Relaxed crystal structures

Co7Ge3 (C2/m), relaxed in r2SCAN:
{"group": "C2/m", "cell": {"a": 12.252, "b": 3.97, "c": 4.954, "beta": 107.05}, "sites": [["Co", "2a", 0, 0, 0], ["Co", "4i", 0.1991, 0, 0.7832], ["Co", "4i", 0.4014, 0, 0.1047], ["Co", "4i", 0.3972, 0, 0.6022], ["Ge", "2c", 0, 0, 0.5], ["Ge", "4i", 0.1994, 0, 0.268]]}

CoBeSi (P4/nmm), relaxed in r2SCAN:
{"group": "P4/nmm", "origin": 1, "cell": {"a": 3.331, "c": 5.592}, "sites": [["Be", "2a", 0, 0, 0], ["Co", "2c", 0, 0.5, 0.2939], ["Si", "2c", 0, 0.5, 0.7013]]}

CoBeSi (Cmcm), no spin, relaxed in r2SCAN:
{"group": "Cmcm", "cell": {"a": 3.183, "b": 10.681, "c": 3.407}, "sites": [["Co", "4c", 0, 0.0903, 0.25], ["Be", "4c", 0, 0.7487, 0.25], ["Si", "4c", 0, 0.414, 0.25]]}

HfCo2Si2 (I4/mmm), no spin, relaxed in r2SCAN:
{"group": "I4/mmm", "cell": {"a": 3.7, "c": 9.545}, "sites": [["Hf", "2a", 0, 0, 0], ["Co", "4d", 0, 0.5, 0.25], ["Si", "4e", 0, 0, 0.3782]]}

WCoBe (Imma), relaxed in r2SCAN:
{"group": "Imma", "cell": {"a": 4.569, "b": 4.569, "c": 6.468}, "sites": [["W", "4e", 0, 0.25, 0.1194], ["Co", "4b", 0, 0, 0.5], ["Be", "4d", 0.25, 0.25, 0.75]]}

HfTaCo2 (Fm-3m), relaxed in r2SCAN:
{"group": "Fm-3m", "cell": {"a": 6.231}, "sites": [["Hf", "4a", 0, 0, 0], ["Ta", "4b", 0.5, 0.5, 0.5], ["Co", "8c", 0.25, 0.25, 0.25]]}

Co3Si5 (R-3m), relaxed in r2SCAN:
{"group": "R-3m", "cell": {"a": 3.775, "c": 23.181}, "sites": [["Co", "3a", 0, 0, 0], ["Co", "6c", 0, 0, 0.1976], ["Si", "6c", 0, 0, 0.0958], ["Si", "6c", 0, 0, 0.2994], ["Si", "3b", 0, 0, 0.5]]}

Co4Si7 (R-3m), relaxed in r2SCAN:
{"group": "R-3m", "cell": {"a": 3.769, "c": 32.421}, "sites": [["Co", "6c", 0, 0, 0.2856], ["Co", "6c", 0, 0, 0.1446], ["Si", "6c", 0, 0, 0.0713], ["Si", "6c", 0, 0, 0.2174], ["Si", "6c", 0, 0, 0.3566], ["Si", "3b", 0, 0, 0.5]]}

Co3Si5 (P-4n2), relaxed in r2SCAN:
{"group": "P-4n2", "cell": {"a": 5.467, "c": 12.607}, "sites": [["Co", "2a", 0, 0, 0], ["Co", "4e", 0, 0, 0.3222], ["Co", "2d", 0, 0.5, 0.75], ["Co", "4h", 0, 0.5, 0.0886], ["Si", "4f", 0.167, 0.333, 0.25], ["Si", "8i", 0.3464, 0.2161, 0.0577], ["Si", "8i", 0.3125, 0.341, 0.6541]]}

Co3Si5 (I4/m), relaxed in r2SCAN:
{"group": "I4/m", "cell": {"a": 8.424, "c": 5.362}, "sites": [["Co", "2a", 0, 0, 0], ["Co", "2b", 0, 0, 0.5], ["Co", "8h", 0.2908, 0.9106, 0], ["Si", "16i", 0.2081, 0.1064, 0.2641], ["Si", "4d", 0, 0.5, 0.25]]}

Co3Si5 (C2/m), relaxed in r2SCAN:
{"group": "C2/m", "cell": {"a": 12.513, "b": 3.793, "c": 9.253, "beta": 119.89}, "sites": [["Co", "2a", 0, 0, 0], ["Co", "2c", 0, 0, 0.5], ["Co", "4i", 0.1997, 0, 0.2966], ["Co", "4i", 0.5948, 0, 0.9066], ["Si", "4i", 0.0003, 0, 0.2589], ["Si", "4i", 0.2102, 0, 0.0541], ["Si", "4i", 0.1988, 0, 0.5469], ["Si", "4i", 0.3896, 0, 0.8342], ["Si", "4i", 0.4015, 0, 0.3493]]}
